Relaxed structures: Fd-3m La2Zr2O7(110) on Fm-3m LiI(100)

2 cells of La2Zr2O7(110) on 9 of LiI(100), with [1-12] along [011]; the film is strained by +1.7% and −4.1% in the plane and +1.2% along its normal. The learned potential PET-MAD placed the film on the substrate, for up to three pairs of terminations. DFT then relaxed up to 6 Å on each side of the interface, with the rest of the substrate held and the rest of the film rigid, and the same atoms of each slab alone.

The interface (63 I, 40 La, 63 Li, 140 O and 40 Zr atoms), relaxed in r2SCAN+rVV10:
346
Lattice="-12.6645 0 0 -4.2215 -12.6645 0 0 0 53.76" pbc="T T F"
I -14.77 -10.558 6.742
I -10.549 -10.558 6.742
I -6.327 -10.558 6.742
I -14.77 -6.336 6.742
I -10.549 -6.336 6.742
I -6.327 -6.336 6.742
I -10.549 -2.115 6.742
I -6.327 -2.115 6.742
I -2.106 -2.115 6.742
Li -12.659 -8.442 7.008
Li -8.438 -8.442 7.008
Li -4.216 -8.442 7.008
Li -12.659 -4.22 7.008
Li -8.438 -4.22 7.008
Li -4.216 -4.22 7.008
Li -12.659 0.001 7.008
Li -8.438 0.001 7.008
Li -4.216 0.001 7.008
Li -14.762 -10.547 9.671
Li -10.54 -10.547 9.671
Li -6.319 -10.547 9.671
Li -14.762 -6.325 9.671
Li -10.54 -6.325 9.671
Li -6.319 -6.325 9.671
Li -10.54 -2.104 9.671
Li -6.319 -2.104 9.671
Li -2.097 -2.104 9.671
I -12.661 -8.445 9.802
I -8.44 -8.445 9.802
I -4.218 -8.445 9.802
I -12.661 -4.224 9.802
I -8.44 -4.224 9.802
I -4.218 -4.224 9.802
I -12.661 -0.002 9.802
I -8.44 -0.002 9.802
I -4.218 -0.002 9.802
I -14.775 -10.554 12.72
I -10.554 -10.554 12.72
I -6.332 -10.554 12.72
Li -12.664 -8.443 12.72
Li -8.443 -8.443 12.72
Li -4.221 -8.443 12.72
I -10.554 -6.332 12.72
I -6.332 -6.332 12.72
I -2.111 -6.332 12.72
Li -12.664 -4.221 12.72
Li -8.443 -4.221 12.72
Li -4.221 -4.221 12.72
I -10.554 -2.111 12.72
I -6.332 -2.111 12.72
I -2.111 -2.111 12.72
Li -8.443 0 12.72
Li -4.221 0 12.72
Li 0 0 12.72
Li -14.775 -10.554 15.705
Li -10.554 -10.554 15.705
Li -6.332 -10.554 15.705
I -12.664 -8.443 15.705
I -8.443 -8.443 15.705
I -4.221 -8.443 15.705
Li -10.554 -6.332 15.705
Li -6.332 -6.332 15.705
Li -2.111 -6.332 15.705
I -12.664 -4.221 15.705
I -8.443 -4.221 15.705
I -4.221 -4.221 15.705
Li -10.554 -2.111 15.705
Li -6.332 -2.111 15.705
Li -2.111 -2.111 15.705
I -8.443 0 15.705
I -4.221 0 15.705
I 0 0 15.705
I -14.775 -10.554 18.691
I -10.554 -10.554 18.691
I -6.332 -10.554 18.691
Li -12.664 -8.443 18.691
Li -8.443 -8.443 18.691
Li -4.221 -8.443 18.691
I -10.554 -6.332 18.691
I -6.332 -6.332 18.691
I -2.111 -6.332 18.691
Li -12.664 -4.221 18.691
Li -8.443 -4.221 18.691
Li -4.221 -4.221 18.691
I -10.554 -2.111 18.691
I -6.332 -2.111 18.691
I -2.111 -2.111 18.691
Li -8.443 0 18.691
Li -4.221 0 18.691
Li 0 0 18.691
Li -6.384 -10.553 21.496
I -12.617 -8.455 21.496
I -4.19 -0.005 21.469
Li -10.4 -10.613 21.617
I -8.397 -8.486 21.636
Li -10.522 -6.33 21.641
Li -2.151 -6.122 21.59
Li -14.704 -10.523 21.725
I -12.686 -4.171 21.69
I -8.487 -4.229 21.729
I -4.33 -4.232 21.676
Li -2.154 -2.072 21.737
I -16.828 -12.526 21.804
I -4.166 -8.432 21.825
Li -6.261 -2.025 21.796
I -8.425 -0.019 21.768
Li -6.413 -6.446 21.854
Li -10.625 -2.114 21.916
Li -13.006 -7.816 24.009
Li -4.624 -4.495 24.489
Li -8.265 -4.392 24.496
I -2.389 -1.695 24.544
I -10.057 -10.964 24.567
I -10.626 -6.567 24.643
Li -12.502 -12.614 24.67
Li -4.127 -8.261 24.709
Li -0.091 -0.169 24.676
I -2.25 -6.011 24.751
I -6.493 -6.55 24.929
I -6.413 -2.379 24.942
I -14.052 -10.125 24.971
I -10.53 -1.933 24.966
Li -7.523 -11.844 25.61
Li -9.18 -8.617 25.841
Li -11.755 -4.288 25.823
I -5.214 -10.482 25.898
O -8.075 -11.956 27.333
O -12.275 -5.088 27.324
O -9.901 -9.082 27.437
La -12.418 -8.444 27.628
O -1.632 -2.761 27.576
La -3.952 -1.963 27.622
Zr -9.953 -11.227 27.743
Zr -14.231 -4.81 27.754
O -3.666 -4.527 27.902
O -11.998 -10.818 28.005
O -14.355 -6.951 28.145
O -6.106 -0.583 28.104
O -14.045 -9.485 29.149
O -5.541 -3.066 29.221
La -6.84 -11.295 29.416
O -11.412 -7.483 29.43
La -9.044 -8.095 29.505
O -4.452 -6.992 29.474
La -11.156 -4.971 29.487
La -0.611 -1.774 29.465
O -2.945 -1.078 29.493
O -8.732 -0.674 29.482
O -4.583 -11.996 29.563
Zr -13.212 -11.318 29.606
O -9.394 -10.786 29.582
O -6.997 -9.018 29.572
Zr -2.701 -7.955 29.621
O -8.847 -5.654 29.55
Zr -4.761 -4.957 29.574
O -13.678 -4.483 29.619
O -11.228 -2.706 29.596
Zr -6.956 -1.627 29.637
O -14.478 -11.836 31.138
O -12.063 -10.666 31.077
O -3.6 -9.19 31.071
O -6.055 -5.511 31.088
O -3.626 -4.348 31.075
O -7.839 -2.863 31.074
O -14.493 -7.066 31.172
O -6.076 -0.707 31.159
Zr -3.816 -11.324 31.366
La -5.904 -8.148 31.361
Zr -8.045 -4.996 31.351
La -10.151 -1.817 31.38
Zr -10.073 -11.234 31.51
Zr -1.644 -4.904 31.525
La -3.698 -1.679 31.543
La -12.136 -8.014 31.55
O -8.175 -11.843 31.799
O -5.734 -10.759 31.795
O -9.94 -9.195 31.808
O -8.2 -7.042 31.838
O -12.39 -5.518 31.79
O -9.957 -4.433 31.81
O -1.502 -2.869 31.821
O -12.413 -0.702 31.858
O -10.789 -11.793 33.39
La -13.284 -11.286 33.39
Zr -6.95 -11.285 33.391
O -15.779 -10.782 33.391
O -7.299 -9.203 33.393
O -13.253 -8.935 33.392
Zr -9.063 -8.121 33.389
La -2.731 -8.12 33.39
O -4.872 -7.304 33.391
O -10.823 -7.037 33.388
O -2.346 -5.461 33.39
Zr -11.172 -4.953 33.391
La -4.841 -4.954 33.39
O -7.336 -4.45 33.391
O -11.521 -2.87 33.393
O -4.81 -2.603 33.392
La -6.952 -1.788 33.39
Zr -0.62 -1.789 33.389
O -9.094 -0.971 33.391
O -2.38 -0.705 33.388
O -8.161 -11.828 35.001
O -5.742 -10.746 35.002
O -9.922 -9.196 34.991
O -8.201 -7.043 34.99
O -12.382 -5.496 35.001
O -9.963 -4.413 35.002
O -1.479 -2.864 34.991
O -12.423 -0.711 34.99
Zr -10.117 -11.286 35.32
Zr -3.785 -11.286 35.32
La -12.228 -8.118 35.32
La -5.899 -8.12 35.321
Zr -8.007 -4.954 35.32
Zr -1.674 -4.954 35.32
La -10.12 -1.788 35.321
La -3.785 -1.786 35.32
O -14.495 -11.822 35.642
O -12.073 -10.748 35.639
O -3.591 -9.194 35.648
O -6.052 -5.489 35.642
O -3.63 -4.416 35.639
O -7.813 -2.861 35.648
O -14.532 -7.045 35.65
O -6.089 -0.712 35.65
O -4.457 -11.793 37.25
Zr -2.731 -8.121 37.249
O -4.491 -7.037 37.248
O -8.678 -5.461 37.25
Zr -6.952 -1.789 37.249
O -8.713 -0.705 37.248
Zr -13.283 -11.285 37.251
La -6.952 -11.286 37.25
O -9.447 -10.782 37.251
O -13.631 -9.203 37.253
O -6.921 -8.935 37.252
La -9.063 -8.12 37.251
O -11.204 -7.304 37.251
La -11.173 -4.954 37.25
Zr -4.84 -4.953 37.251
O -13.668 -4.45 37.251
O -5.188 -2.87 37.253
O -11.143 -2.603 37.252
La -0.62 -1.788 37.251
O -2.761 -0.971 37.251
O -14.493 -11.828 38.861
O -12.074 -10.746 38.863
O -3.589 -9.196 38.851
O -14.533 -7.043 38.85
O -6.05 -5.496 38.861
O -3.631 -4.413 38.863
O -7.811 -2.864 38.851
O -6.09 -0.711 38.85
Zr -10.118 -11.286 39.18
Zr -3.784 -11.286 39.18
La -12.231 -8.12 39.181
La -5.896 -8.118 39.18
Zr -8.006 -4.954 39.18
Zr -1.675 -4.954 39.18
La -10.117 -1.786 39.18
La -3.788 -1.788 39.181
O -8.162 -11.822 39.502
O -5.741 -10.748 39.499
O -9.923 -9.194 39.508
O -8.2 -7.045 39.51
O -12.384 -5.489 39.502
O -9.962 -4.416 39.499
O -1.48 -2.861 39.508
O -12.422 -0.712 39.51
O -10.789 -11.793 41.11
La -13.284 -11.286 41.111
Zr -6.95 -11.285 41.111
O -15.779 -10.782 41.111
O -7.299 -9.203 41.113
O -13.253 -8.935 41.112
Zr -9.063 -8.121 41.109
La -2.731 -8.12 41.111
O -4.872 -7.304 41.111
O -10.823 -7.037 41.108
O -2.346 -5.461 41.11
Zr -11.172 -4.953 41.111
La -4.841 -4.954 41.111
O -7.336 -4.45 41.111
O -11.521 -2.87 41.113
O -4.81 -2.603 41.112
La -6.952 -1.788 41.111
Zr -0.62 -1.789 41.109
O -9.094 -0.971 41.111
O -2.38 -0.705 41.108
O -8.192 -7.031 42.639
O -12.414 -0.699 42.639
O -8.165 -11.862 42.711
O -5.737 -10.767 42.689
O -9.938 -9.202 42.668
O -12.387 -5.53 42.711
O -9.958 -4.434 42.689
O -1.495 -2.87 42.668
La -12.121 -8.029 42.941
La -3.678 -1.696 42.941
Zr -10.071 -11.227 42.967
Zr -14.292 -4.895 42.967
Zr -3.822 -11.334 43.146
La -5.931 -8.131 43.142
Zr -8.043 -5.002 43.146
La -10.153 -1.799 43.142
O -14.512 -7.037 43.328
O -6.069 -0.705 43.328
O -14.496 -11.806 43.4
O -12.05 -10.679 43.398
O -3.618 -9.196 43.439
O -6.053 -5.474 43.4
O -3.607 -4.347 43.398
O -7.84 -2.864 43.439
Zr -13.168 -11.272 44.91
O -9.429 -10.776 44.89
O -7.008 -9.046 44.916
Zr -2.726 -7.94 44.856
Zr -4.725 -4.94 44.91
O -13.65 -4.444 44.89
O -11.23 -2.714 44.916
Zr -6.947 -1.608 44.856
O -4.616 -11.998 44.957
La -6.897 -11.32 45.012
O -11.383 -7.493 45.018
O -4.499 -6.986 44.979
O -8.837 -5.666 44.957
La -11.118 -4.988 45.012
O -2.94 -1.161 45.018
O -8.72 -0.654 44.979
La -9.03 -8.102 45.123
La -13.251 -1.77 45.123
O -13.947 -9.376 45.267
O -5.504 -3.044 45.267
O -14.561 -6.973 46.454
O -6.118 -0.641 46.454
O -12.046 -10.878 46.552
O -3.603 -4.546 46.552
Zr -9.965 -11.175 46.732
Zr -14.186 -4.842 46.732
La -12.425 -8.191 46.847
La -3.982 -1.858 46.847
O -8.099 -11.955 47.073
O -9.992 -9.132 47.053
O -12.32 -5.622 47.073
O -1.549 -2.799 47.053

The strained slab of Fd-3m La2Zr2O7(110) alone (40 La, 140 O and 40 Zr atoms), relaxed in r2SCAN+rVV10:
220
Lattice="-12.6645 0 0 -4.2215 -12.6645 0 0 0 33.6" pbc="T T F"
O -8.083 -11.938 6.978
O -10.004 -9.103 7.006
O -12.305 -5.608 6.979
O -1.562 -2.771 7.007
La -12.369 -8.166 7.201
La -3.927 -1.835 7.201
Zr -9.942 -11.15 7.311
Zr -14.163 -4.819 7.312
O -12.028 -10.867 7.495
O -3.584 -4.533 7.496
O -14.537 -6.955 7.586
O -6.095 -0.622 7.587
O -13.895 -9.34 8.791
O -5.455 -3.01 8.788
La -6.873 -11.3 9.028
La -9.004 -8.085 8.96
O -11.334 -7.439 9.04
La -11.094 -4.967 9.028
La -13.226 -1.754 8.96
O -2.893 -1.108 9.04
O -4.581 -11.975 9.092
Zr -13.151 -11.252 9.137
O -6.967 -9.02 9.114
O -4.465 -6.964 9.075
O -8.802 -5.641 9.092
Zr -4.708 -4.92 9.137
O -11.189 -2.687 9.114
O -8.687 -0.632 9.075
O -9.406 -10.757 9.151
Zr -2.697 -7.922 9.184
O -13.627 -4.425 9.151
Zr -6.919 -1.59 9.185
O -12.027 -10.653 10.649
O -3.585 -9.181 10.603
O -3.584 -4.32 10.649
O -7.806 -2.848 10.605
O -14.464 -11.791 10.658
O -14.477 -7.02 10.713
O -6.021 -5.459 10.658
O -6.034 -0.688 10.713
Zr -3.792 -11.313 10.903
La -5.895 -8.117 10.911
Zr -8.013 -4.981 10.903
La -10.116 -1.785 10.911
Zr -10.046 -11.213 11.082
La -12.11 -8.024 11.1
Zr -14.268 -4.88 11.082
La -3.667 -1.691 11.1
O -8.136 -11.832 11.332
O -12.358 -5.5 11.333
O -5.708 -10.745 11.357
O -9.912 -9.184 11.376
O -8.164 -7.024 11.391
O -9.929 -4.413 11.357
O -1.468 -2.851 11.375
O -12.385 -0.691 11.392
O -10.763 -11.775 12.94
La -13.258 -11.268 12.94
Zr -6.924 -11.267 12.941
O -15.752 -10.764 12.941
O -7.273 -9.184 12.943
O -13.227 -8.917 12.942
Zr -9.037 -8.103 12.939
La -2.704 -8.101 12.94
O -4.846 -7.285 12.941
O -10.797 -7.019 12.938
O -2.32 -5.443 12.94
Zr -11.146 -4.934 12.941
La -4.815 -4.936 12.94
O -7.309 -4.432 12.941
O -11.494 -2.852 12.943
O -4.784 -2.585 12.942
La -6.926 -1.769 12.94
Zr -0.594 -1.77 12.939
O -9.067 -0.953 12.941
O -2.354 -0.687 12.938
O -9.895 -9.178 14.541
O -8.175 -7.025 14.54
O -1.452 -2.846 14.541
O -12.396 -0.693 14.54
O -8.134 -11.81 14.551
O -5.715 -10.727 14.553
O -12.356 -5.478 14.551
O -9.937 -4.395 14.553
Zr -10.09 -11.268 14.87
Zr -3.759 -11.268 14.87
La -12.202 -8.1 14.87
La -5.873 -8.102 14.871
Zr -7.981 -4.935 14.87
Zr -1.647 -4.935 14.87
La -10.094 -1.77 14.871
La -3.759 -1.768 14.87
O -14.468 -11.803 15.192
O -12.047 -10.73 15.189
O -3.565 -9.175 15.198
O -14.506 -7.026 15.2
O -6.025 -5.471 15.192
O -3.604 -4.397 15.189
O -7.786 -2.843 15.198
O -6.063 -0.694 15.2
O -4.43 -11.775 16.8
Zr -13.256 -11.267 16.801
La -6.926 -11.268 16.8
O -9.42 -10.764 16.801
O -13.605 -9.184 16.803
O -6.895 -8.917 16.802
La -9.037 -8.101 16.801
Zr -2.704 -8.103 16.799
O -11.178 -7.285 16.801
O -4.465 -7.019 16.798
O -8.652 -5.443 16.8
La -11.147 -4.936 16.8
Zr -4.813 -4.934 16.801
O -13.642 -4.432 16.801
O -5.162 -2.852 16.803
O -11.116 -2.585 16.802
Zr -6.926 -1.77 16.799
La -0.594 -1.769 16.801
O -2.735 -0.953 16.801
O -8.686 -0.687 16.798
O -14.467 -11.81 18.411
O -12.048 -10.727 18.413
O -3.563 -9.178 18.401
O -14.507 -7.025 18.4
O -6.024 -5.478 18.411
O -3.605 -4.395 18.413
O -7.785 -2.846 18.401
O -6.064 -0.693 18.4
Zr -10.091 -11.268 18.73
Zr -3.758 -11.268 18.73
La -12.205 -8.102 18.731
La -5.869 -8.1 18.73
Zr -7.98 -4.935 18.73
Zr -1.648 -4.935 18.73
La -10.091 -1.768 18.73
La -3.762 -1.77 18.731
O -5.714 -10.73 19.049
O -9.936 -4.397 19.049
O -8.136 -11.803 19.052
O -9.897 -9.175 19.058
O -8.174 -7.026 19.06
O -12.358 -5.471 19.052
O -1.454 -2.843 19.058
O -12.395 -0.694 19.06
O -10.763 -11.775 20.66
La -13.258 -11.268 20.661
Zr -6.924 -11.267 20.661
O -15.752 -10.764 20.661
O -7.273 -9.184 20.663
O -13.227 -8.917 20.662
Zr -9.037 -8.103 20.659
La -2.704 -8.101 20.661
O -4.846 -7.285 20.661
O -10.797 -7.019 20.658
O -2.32 -5.443 20.66
Zr -11.146 -4.934 20.661
La -4.815 -4.936 20.661
O -7.309 -4.432 20.661
O -11.494 -2.852 20.663
O -4.784 -2.585 20.662
La -6.926 -1.769 20.661
Zr -0.594 -1.77 20.659
O -9.067 -0.953 20.661
O -2.354 -0.687 20.658
O -5.71 -10.748 22.239
O -9.912 -9.184 22.218
O -8.166 -7.013 22.189
O -9.932 -4.416 22.239
O -1.468 -2.852 22.218
O -12.387 -0.681 22.189
O -8.139 -11.844 22.261
O -12.36 -5.511 22.261
Zr -10.044 -11.209 22.517
La -12.094 -8.01 22.491
Zr -14.266 -4.877 22.517
La -3.651 -1.678 22.491
Zr -3.795 -11.316 22.696
La -5.905 -8.113 22.692
Zr -8.017 -4.983 22.696
La -10.127 -1.781 22.692
O -14.47 -11.788 22.95
O -12.023 -10.661 22.948
O -14.485 -7.019 22.879
O -6.027 -5.455 22.95
O -3.58 -4.329 22.948
O -6.042 -0.687 22.879
O -3.592 -9.178 22.989
O -7.813 -2.845 22.989
O -9.402 -10.758 24.44
Zr -2.699 -7.922 24.406
O -13.624 -4.426 24.44
Zr -6.921 -1.59 24.406
O -4.589 -11.98 24.507
Zr -13.142 -11.254 24.46
O -6.982 -9.028 24.466
O -4.472 -6.968 24.529
O -8.811 -5.648 24.507
Zr -4.699 -4.921 24.46
O -11.203 -2.696 24.466
O -8.694 -0.636 24.529
La -6.87 -11.302 24.562
O -11.357 -7.475 24.568
La -11.092 -4.97 24.562
O -2.914 -1.143 24.568
La -9.003 -8.084 24.673
La -13.225 -1.752 24.673
O -13.921 -9.358 24.817
O -5.478 -3.025 24.817
O -14.535 -6.955 26.004
O -6.092 -0.623 26.004
O -12.019 -10.86 26.102
O -3.576 -4.527 26.102
Zr -9.938 -11.156 26.282
Zr -14.16 -4.824 26.282
La -12.398 -8.172 26.397
La -3.955 -1.84 26.397
O -8.072 -11.937 26.623
O -9.965 -9.113 26.604
O -12.294 -5.604 26.623
O -1.522 -2.781 26.604
